Relaxed crystal structures

Ta6MnAl6 (R-3m), relaxed in r2SCAN:
{"group": "R-3m", "cell": {"a": 5.113, "c": 27.407}, "sites": [["Ta", "6c", 0, 0, 0.1674], ["Ta", "6c", 0, 0, 0.3517], ["Ta", "6c", 0, 0, 0.4546], ["Mn", "3a", 0, 0, 0], ["Al", "18h", 0.1659, 0.8341, 0.7423]]}

Ta4FeCu (P4/mcc), relaxed in r2SCAN:
{"group": "P4/mcc", "cell": {"a": 6.246, "c": 4.869}, "sites": [["Ta", "8m", 0.1534, 0.3362, 0], ["Fe", "2a", 0, 0, 0.25], ["Cu", "2c", 0.5, 0.5, 0.25]]}

Ta3Fe3AlSi5 (Immm), relaxed in r2SCAN:
{"group": "Immm", "cell": {"a": 5.05, "b": 7.726, "c": 16.155}, "sites": [["Ta", "4i", 0, 0, 0.1452], ["Ta", "8l", 0, 0.2765, 0.4036], ["Fe", "4g", 0, 0.2383, 0], ["Fe", "8k", 0.25, 0.25, 0.25], ["Si", "4e", 0.2595, 0, 0], ["Al", "4f", 0.2533, 0.5, 0], ["Si", "4i", 0, 0, 0.3066], ["Si", "4j", 0.5, 0, 0.2182], ["Si", "8l", 0, 0.3433, 0.1331]]}
